Relaxed structures: Pm-3m ZrIr3(100) on P6/mmm AlB2(10-12)

5 cells of ZrIr3(100) on 4 of AlB2(10-12), with [02-1] along [5-4-1-3]; the film is strained by −1.8% and −4.1% in the plane and +2.5% along its normal. The learned potential PET-MAD placed the film on the substrate, for up to three pairs of terminations. DFT then relaxed up to 6 Å on each side of the interface, with the rest of the substrate held and the rest of the film rigid, and the same atoms of each slab alone.

The interface (32 Al, 64 B, 45 Ir and 15 Zr atoms), relaxed in r2SCAN+rVV10:
156
Lattice="5.9766 6.1195 0 -5.9766 6.1195 0 0 0 35.84" pbc="T T F"
Al -0.002 0.744 6.787
Al -2.991 6.864 6.787
Al -0.002 6.864 6.787
Al 2.986 6.864 6.787
B -2.993 4.585 7.423
B -0.005 4.585 7.423
B 2.984 4.585 7.423
B -0.005 10.704 7.423
B -4.486 5.321 7.723
B -1.498 5.321 7.723
B 1.49 5.322 7.723
B 4.479 5.322 7.723
Al -1.503 3.047 7.907
Al 1.485 3.047 7.907
Al -1.503 9.166 7.907
Al 1.485 9.166 7.907
B -4.481 6.859 8.601
B -1.493 6.859 8.601
B 1.496 6.859 8.601
B 4.484 6.859 8.601
B 0.001 1.444 9.078
B -2.988 7.564 9.078
B 0 7.564 9.078
B 2.989 7.564 9.078
Al -2.99 5.212 9.556
Al -0.001 5.212 9.556
Al 2.987 5.212 9.556
Al -0.001 11.331 9.556
B 0.002 2.881 10.028
B -2.987 9 10.028
B 0.002 9 10.028
B 2.99 9 10.028
B -1.493 3.603 10.488
B 1.495 3.603 10.488
B -1.493 9.723 10.488
B 1.495 9.723 10.488
Al -4.485 7.424 10.905
Al -1.497 7.424 10.905
Al 1.491 7.424 10.905
Al 4.48 7.424 10.905
B -4.481 5.087 11.366
B -1.493 5.087 11.366
B 1.495 5.087 11.366
B 4.484 5.087 11.366
B -2.988 5.813 11.831
B 0 5.813 11.831
B 2.988 5.813 11.831
B 0 11.933 11.831
Al -2.988 3.483 12.291
Al 0 3.483 12.291
Al 2.988 3.483 12.291
Al 0 9.603 12.291
B -0.002 1.148 12.737
B -2.992 7.298 12.702
B -0.002 7.269 12.733
B 2.986 7.298 12.7
B -1.483 1.902 13.153
B 1.474 1.916 13.17
B -1.485 8.019 13.157
B 1.477 8.032 13.172
Al -4.507 5.697 13.76
Al -1.487 5.689 13.758
Al 1.473 5.696 13.757
Al 4.496 5.692 13.767
B -1.48 3.368 14.085
B 1.474 3.398 14.111
B -1.481 9.482 14.089
B 1.476 9.514 14.111
B -2.975 4.102 14.538
B 3.002 4.099 14.536
B -0.023 4.117 14.624
B -0.02 10.23 14.628
Al -3.008 7.956 14.922
Al 2.988 7.955 14.912
B -2.982 5.593 15.419
B 2.995 5.586 15.416
B -0.022 5.798 15.418
B -0.015 11.898 15.426
B -4.449 6.325 15.908
B 1.53 6.319 15.902
Al -0.054 2.242 15.952
B -1.562 6.427 16.039
B 4.422 6.422 16.024
Al -0.052 8.354 15.954
B -4.052 7.691 16.84
B 1.935 7.691 16.823
B -2.222 7.883 16.911
B 3.76 7.886 16.896
Al -2.985 4.1 17.07
Al 2.999 4.094 17.072
Al -0.091 4.972 17.321
Al -0.095 11.074 17.344
B 4.48 6.767 17.939
B 1.026 8.524 17.934
B 1.007 2.385 17.979
B -1.465 6.814 18.004
Ir -0.978 2.898 18.303
Ir -0.974 8.998 18.343
Ir -3.256 7.714 19
Ir 2.738 7.695 18.968
Ir 0.308 0.508 19.075
Ir 1.471 4.116 19.055
Ir -2.099 5.238 19.134
Ir 0.309 6.626 19.101
Ir 1.498 10.218 19.059
Ir 3.893 5.23 19.156
Zr 0.871 2.259 21.091
Zr -2.643 3.412 21.103
Ir 3.285 3.404 21.077
Ir -0.279 4.697 21.074
Ir -3.856 5.916 21.08
Zr 2.122 5.901 21.133
Zr -1.452 7.147 21.1
Ir 4.49 7.092 21.09
Ir 0.949 8.368 21.085
Zr -0.287 10.77 21.092
Ir 0.319 0.384 23.115
Ir -0.878 2.843 23.113
Ir 1.524 4.051 23.123
Ir -2.071 5.299 23.122
Ir 3.907 5.287 23.117
Ir 0.315 6.498 23.127
Ir -3.281 7.73 23.128
Ir 2.701 7.738 23.115
Ir -0.872 8.957 23.117
Ir 1.525 10.194 23.117
Zr 0.916 2.228 25.129
Zr -2.67 3.452 25.129
Zr 2.111 5.9 25.129
Zr -1.475 7.124 25.129
Zr -0.279 10.796 25.129
Ir 3.307 3.452 25.163
Ir -0.278 4.675 25.163
Ir -3.864 5.899 25.163
Ir 4.503 7.123 25.163
Ir 0.917 8.347 25.163
Ir 0.322 0.389 27.173
Ir -0.874 2.84 27.168
Ir 1.518 4.061 27.173
Ir -2.068 5.285 27.173
Ir 3.907 5.287 27.168
Ir 0.321 6.511 27.168
Ir -3.265 7.735 27.168
Ir 2.713 7.732 27.173
Ir -0.873 8.956 27.173
Ir 1.517 10.183 27.168
Ir 3.311 3.449 29.129
Ir -0.275 4.673 29.129
Ir -3.861 5.896 29.129
Ir 4.506 7.12 29.129
Ir 0.92 8.344 29.129
Zr 0.919 2.228 29.211
Zr -2.667 3.452 29.211
Zr 2.114 5.899 29.211
Zr -1.472 7.123 29.211
Zr -0.277 10.795 29.211

The strained slab of Pm-3m ZrIr3(100) alone (45 Ir and 15 Zr atoms), relaxed in r2SCAN+rVV10:
60
Lattice="5.9766 6.1195 0 -5.9766 6.1195 0 0 0 23.04" pbc="T T F"
Ir 0.846 1.555 6.455
Ir -0.349 4.003 6.455
Ir -3.935 5.227 6.455
Ir 2.041 5.227 6.455
Ir -1.545 6.451 6.455
Ir 4.432 6.451 6.455
Ir 0.846 7.675 6.455
Ir -2.74 8.899 6.455
Ir 3.236 8.899 6.455
Ir -0.35 10.123 6.455
Zr -0.947 2.167 8.4
Ir 1.444 3.391 8.421
Ir -2.142 4.615 8.421
Zr 3.834 4.615 8.4
Zr 0.248 5.839 8.4
Zr -3.338 7.063 8.4
Ir 2.639 7.063 8.421
Ir -0.947 8.287 8.421
Zr 1.444 9.511 8.4
Ir 0.248 11.958 8.421
Ir 0.846 1.555 10.448
Ir -0.349 4.003 10.447
Ir -3.935 5.227 10.447
Ir 2.041 5.227 10.448
Ir -1.545 6.451 10.448
Ir 4.432 6.451 10.447
Ir 0.846 7.675 10.447
Ir -2.74 8.899 10.447
Ir 3.236 8.899 10.448
Ir -0.35 10.123 10.448
Zr -0.948 2.168 12.456
Ir 1.444 3.391 12.49
Ir -2.142 4.615 12.49
Zr 3.833 4.616 12.456
Zr 0.248 5.839 12.456
Zr -3.338 7.063 12.456
Ir 2.639 7.063 12.49
Ir -0.947 8.287 12.49
Zr 1.443 9.511 12.456
Ir 0.248 11.958 12.49
Ir 0.848 1.555 14.495
Ir -0.346 4 14.5
Ir -3.932 5.224 14.5
Ir 2.043 5.227 14.495
Ir 4.435 6.448 14.5
Ir -1.542 6.451 14.495
Ir 0.849 7.672 14.5
Ir -2.737 8.896 14.5
Ir 3.239 8.899 14.495
Ir -0.347 10.122 14.495
Zr -0.945 2.167 16.538
Ir 1.447 3.388 16.456
Ir -2.139 4.612 16.456
Zr 3.836 4.615 16.538
Zr 0.25 5.839 16.538
Zr -3.336 7.063 16.538
Ir 2.642 7.06 16.456
Ir -0.944 8.284 16.456
Zr 1.445 9.511 16.538
Ir 0.252 11.955 16.456

The interface (32 Al, 64 B, 45 Ir and 15 Zr atoms), relaxed in r2SCAN+rVV10:
156
Lattice="5.9766 6.1195 0 -5.9766 6.1195 0 0 0 35.84" pbc="T T F"
B -2.992 4.575 6.882
B -0.004 4.575 6.882
B 2.984 4.575 6.882
B -0.004 10.694 6.882
B -4.486 5.336 7.132
B -1.497 5.336 7.132
B 1.491 5.336 7.132
B 4.479 5.336 7.132
Al -1.498 3.091 7.565
Al 1.49 3.091 7.565
Al -1.498 9.21 7.565
Al 1.49 9.21 7.565
B -4.485 6.888 7.993
B -1.497 6.888 7.993
B 1.491 6.888 7.993
B 4.48 6.888 7.993
B -0.002 1.443 8.496
B -2.991 7.562 8.496
B -0.002 7.562 8.496
B 2.986 7.562 8.496
Al -2.99 5.315 8.958
Al -0.002 5.315 8.958
Al 2.986 5.315 8.958
Al -0.002 11.434 8.958
B 0.001 2.863 9.485
B -2.987 8.983 9.485
B 0.001 8.983 9.485
B 2.989 8.983 9.485
B -1.494 3.596 9.924
B 1.494 3.596 9.924
B -1.494 9.716 9.924
B 1.494 9.716 9.924
Al -4.485 7.416 10.324
Al -1.496 7.416 10.324
Al 1.492 7.416 10.324
Al 4.48 7.416 10.324
B -4.48 5.085 10.783
B -1.492 5.085 10.783
B 1.497 5.085 10.783
B 4.485 5.085 10.783
B -2.987 5.811 11.264
B 0.001 5.811 11.264
B 2.99 5.811 11.264
B 0.001 11.93 11.264
Al -2.988 3.483 11.713
Al 0 3.483 11.713
Al 2.988 3.483 11.713
Al 0 9.603 11.713
B 0 1.153 12.174
B -2.988 7.273 12.174
B 0 7.273 12.174
B 2.988 7.273 12.174
B -1.495 1.883 12.629
B 1.494 1.874 12.617
B -1.493 8.002 12.624
B 1.495 7.996 12.617
Al 4.481 5.65 13.114
Al -1.485 5.659 13.111
Al -4.488 5.637 13.16
Al 1.491 5.635 13.158
B 1.497 3.346 13.543
B -1.497 3.374 13.522
B -1.497 9.485 13.531
B 1.497 9.47 13.538
B -2.987 4.081 13.989
B 0 4.057 14.032
B 2.987 4.077 13.998
B 0 10.177 14.032
Al 0.045 1.828 14.524
Al -2.985 7.957 14.482
Al 0.049 7.95 14.53
Al 2.984 7.959 14.475
B -2.978 5.539 14.933
B 0.007 5.539 14.908
B 3.002 5.533 14.94
B 0.003 11.65 14.919
B -4.498 6.313 15.339
B -1.469 6.31 15.275
B 1.484 6.314 15.342
B 4.506 6.314 15.267
Al -1.527 3.957 16.109
Al -1.531 10.066 16.128
B -1.459 1.624 16.218
B -1.466 7.729 16.236
B 1.493 1.691 16.309
B 1.498 7.818 16.302
B -2.921 8.431 16.721
B 3.065 8.441 16.709
B -0.051 2.301 16.953
B -0.056 8.409 16.974
Al -3 6.292 17.069
Al 2.985 6.312 17.075
Al 1.651 3.743 17.151
Al -5.876 6.032 17.169
Al 0.121 6.03 17.16
Al 1.669 9.866 17.178
Ir -0.444 3.985 18.38
Ir -0.408 10.093 18.399
Ir 0.857 1.615 18.831
Ir 0.875 7.698 18.821
Ir -2.7 8.847 18.907
Ir 3.275 8.834 18.9
Ir -3.921 5.249 19.003
Ir 2.044 5.226 19.001
Ir 4.454 6.404 19.037
Ir -1.5 6.45 19.012
Zr -0.887 2.193 20.93
Ir 1.501 3.374 20.916
Ir -2.102 4.605 20.893
Zr 3.901 4.608 20.928
Ir -5.67 5.856 20.933
Ir 2.679 7.097 20.945
Ir -0.895 8.291 20.889
Zr 1.464 9.508 20.921
Zr 0.291 5.822 20.953
Zr -3.291 7.078 20.99
Ir 0.886 1.55 22.973
Ir -2.702 2.789 22.957
Ir -0.299 4.003 22.962
Ir -3.879 5.222 22.963
Ir 2.095 5.231 22.96
Ir -1.495 6.458 22.968
Ir 4.475 6.465 22.966
Ir 0.891 7.679 22.969
Ir -2.696 8.909 22.961
Ir -0.301 10.125 22.962
Zr -0.9 2.173 24.971
Ir 1.491 3.396 25.005
Ir -2.095 4.62 25.005
Zr 3.881 4.621 24.971
Ir -5.681 5.844 25.005
Zr 0.295 5.845 24.971
Zr -3.291 7.069 24.971
Ir 2.686 7.068 25.005
Ir -0.9 8.292 25.005
Zr 1.49 9.516 24.971
Ir 0.896 1.56 27.009
Ir -2.69 2.784 27.009
Ir -0.299 4.005 27.014
Ir -3.885 5.229 27.014
Ir 2.091 5.232 27.009
Ir -1.495 6.456 27.009
Ir 4.483 6.453 27.014
Ir 0.897 7.677 27.014
Ir -2.689 8.901 27.014
Ir -0.3 10.128 27.009
Ir 1.494 3.393 28.97
Ir -2.092 4.617 28.97
Ir -5.677 5.841 28.97
Ir 2.69 7.065 28.97
Ir -0.896 8.289 28.97
Zr -0.898 2.172 29.053
Zr 3.883 4.62 29.053
Zr 0.297 5.844 29.053
Zr -3.288 7.068 29.053
Zr 1.493 9.516 29.053

The interface (32 Al, 64 B, 45 Ir and 15 Zr atoms), relaxed in r2SCAN+rVV10:
156
Lattice="5.9766 6.1195 0 -5.9766 6.1195 0 0 0 35.84" pbc="T T F"
B -2.992 4.575 6.803
B -0.004 4.575 6.803
B 2.984 4.575 6.803
B -0.004 10.694 6.803
B -4.486 5.336 7.053
B -1.497 5.336 7.053
B 1.491 5.336 7.053
B 4.479 5.336 7.053
Al -1.498 3.091 7.486
Al 1.49 3.091 7.486
Al -1.498 9.21 7.486
Al 1.49 9.21 7.486
B -4.485 6.888 7.914
B -1.497 6.888 7.914
B 1.491 6.888 7.914
B 4.48 6.888 7.914
B -0.002 1.443 8.417
B -2.991 7.562 8.417
B -0.002 7.562 8.417
B 2.986 7.562 8.417
Al -2.99 5.315 8.879
Al -0.002 5.315 8.879
Al 2.986 5.315 8.879
Al -0.002 11.434 8.879
B 0.001 2.863 9.406
B -2.987 8.983 9.406
B 0.001 8.983 9.406
B 2.989 8.983 9.406
B -1.494 3.596 9.846
B 1.494 3.596 9.846
B -1.494 9.716 9.846
B 1.494 9.716 9.846
Al -4.485 7.416 10.245
Al -1.496 7.416 10.245
Al 1.492 7.416 10.245
Al 4.48 7.416 10.245
B -4.48 5.085 10.704
B -1.492 5.085 10.704
B 1.497 5.085 10.704
B 4.485 5.085 10.704
B -2.987 5.811 11.185
B 0.001 5.811 11.185
B 2.99 5.811 11.185
B 0.001 11.93 11.185
Al -2.988 3.483 11.635
Al 0 3.483 11.635
Al 2.988 3.483 11.635
Al 0 9.603 11.635
B 0 1.153 12.095
B -2.988 7.273 12.095
B 0 7.273 12.095
B 2.988 7.273 12.095
B -1.496 1.891 12.522
B 1.495 1.893 12.529
B -1.489 7.995 12.549
B 1.493 7.992 12.57
Al 1.5 5.673 13.045
Al -4.482 5.628 13.087
Al 4.487 5.619 13.079
Al -1.503 5.661 13.078
B -1.495 3.371 13.435
B 1.49 3.392 13.406
B -1.488 9.47 13.475
B 1.493 9.47 13.49
B -0.001 4.102 13.87
B 2.984 4.061 13.947
B -2.986 4.071 13.952
B 0.004 10.186 13.974
Al -0.001 1.862 14.344
Al -2.935 7.974 14.444
Al 0.018 7.994 14.543
Al 2.986 7.953 14.452
B 0.006 5.545 14.839
B 2.992 5.53 14.841
B -2.988 5.547 14.859
B 0.019 11.674 14.867
B 4.484 6.338 15.216
B -4.46 6.375 15.209
B -1.508 6.336 15.253
B 1.512 6.289 15.255
B -1.488 1.705 16.127
B 1.511 1.747 16.093
Al 1.536 4.015 16.149
B -1.52 7.762 16.346
B 1.518 7.602 16.384
B 0.029 2.43 16.472
Al 1.436 9.869 16.562
B -3.034 8.454 16.868
Al -1.244 9.913 16.905
Al 0.117 0.287 17.033
Al -3.088 6.09 17.05
Al -0.181 6.065 16.954
B 3.002 8.259 17.041
Al -1.474 3.706 17.106
Al 3.311 6.061 17.056
B 0.036 8.201 17.075
Ir 2.735 4.03 18.421
Zr 0.443 2.804 18.99
Ir 3.927 7.739 19.034
Ir -0.906 5.227 19.078
Zr 1.492 6.606 19.137
Zr -2.029 7.714 19.11
Ir 0.262 9.018 19.08
Zr -3.322 4.003 19.152
Ir -4.459 6.445 19.166
Zr 5.061 5.266 19.307
Ir 0.949 4.637 21.035
Ir -0.273 1.023 21.11
Ir 2.132 2.232 21.079
Ir -1.448 3.41 21.087
Ir -2.649 5.875 21.127
Ir 3.274 5.882 21.125
Ir -0.274 7.103 21.093
Ir 2.114 8.339 21.129
Ir -1.499 9.538 21.16
Ir 0.925 10.786 21.169
Ir 2.707 4.047 23.142
Ir -0.86 5.265 23.147
Zr 0.326 2.822 23.159
Zr -3.243 4.049 23.162
Zr 5.104 5.285 23.167
Ir -4.45 6.496 23.172
Zr 1.512 6.493 23.169
Zr -2.065 7.709 23.175
Ir 3.909 7.72 23.166
Ir 0.33 8.946 23.164
Ir -0.269 0.987 25.184
Ir 2.121 2.211 25.178
Ir -1.465 3.435 25.178
Ir 0.926 4.658 25.184
Ir -2.66 5.882 25.184
Ir 3.317 5.883 25.178
Ir -0.269 7.107 25.178
Ir 2.122 8.33 25.184
Ir -1.465 9.554 25.184
Ir 0.926 10.778 25.178
Zr 0.329 2.824 27.18
Zr -3.257 4.048 27.18
Ir 2.719 4.048 27.212
Ir -0.867 5.272 27.212
Zr 5.11 5.272 27.18
Ir -4.453 6.496 27.212
Zr 1.524 6.496 27.18
Zr -2.062 7.72 27.18
Ir 3.915 7.72 27.212
Ir 0.329 8.944 27.212
Ir -0.267 0.987 29.141
Ir 2.123 2.21 29.139
Ir -1.463 3.434 29.139
Ir 0.928 4.659 29.141
Ir -2.658 5.882 29.141
Ir 3.319 5.881 29.139
Ir -0.267 7.105 29.139
Ir 2.123 8.33 29.141
Ir -1.462 9.554 29.141
Ir 0.928 10.777 29.139

The strained slab of Pm-3m ZrIr3(100) alone (45 Ir and 15 Zr atoms), relaxed in r2SCAN+rVV10:
60
Lattice="5.9766 6.1195 0 -5.9766 6.1195 0 0 0 23.04" pbc="T T F"
Zr 0.323 2.661 6.409
Zr -3.264 3.885 6.409
Zr 1.518 6.333 6.409
Zr -2.068 7.557 6.409
Zr -0.873 11.228 6.409
Ir 2.713 3.885 6.583
Ir -0.873 5.109 6.583
Ir -4.459 6.333 6.583
Ir 3.908 7.557 6.583
Ir 0.322 8.781 6.583
Ir -0.275 0.825 8.525
Ir -1.47 3.273 8.517
Ir 0.92 4.497 8.525
Ir -2.666 5.721 8.525
Ir 3.311 5.721 8.517
Ir -0.275 6.945 8.517
Ir -3.861 8.169 8.517
Ir 2.115 8.169 8.525
Ir -1.471 9.393 8.525
Ir 0.92 10.616 8.517
Zr 0.323 2.661 10.543
Zr -3.264 3.885 10.543
Zr 1.518 6.333 10.543
Zr -2.068 7.557 10.543
Zr -0.873 11.228 10.543
Ir 2.713 3.885 10.559
Ir -0.873 5.109 10.559
Ir -4.459 6.333 10.559
Ir 3.909 7.557 10.559
Ir 0.323 8.781 10.559
Ir -0.275 0.825 12.58
Ir -1.471 3.273 12.575
Ir 0.92 4.497 12.58
Ir -2.666 5.721 12.58
Ir 3.311 5.721 12.575
Ir -0.275 6.945 12.575
Ir -3.861 8.169 12.575
Ir 2.115 8.168 12.58
Ir -1.471 9.392 12.58
Ir 0.92 10.617 12.575
Zr 0.323 2.663 14.577
Zr -3.263 3.887 14.577
Ir 2.713 3.886 14.609
Ir -0.873 5.11 14.609
Ir -4.459 6.334 14.609
Zr 1.518 6.335 14.577
Zr -2.068 7.558 14.577
Ir 3.909 7.558 14.609
Ir 0.322 8.782 14.609
Zr -0.872 11.23 14.577
Ir -0.273 0.825 16.538
Ir -1.469 3.272 16.536
Ir 0.922 4.497 16.538
Ir -2.664 5.721 16.538
Ir 3.313 5.72 16.536
Ir -0.273 6.944 16.536
Ir -3.859 8.168 16.536
Ir 2.117 8.169 16.538
Ir -1.469 9.393 16.538
Ir 0.922 10.615 16.536
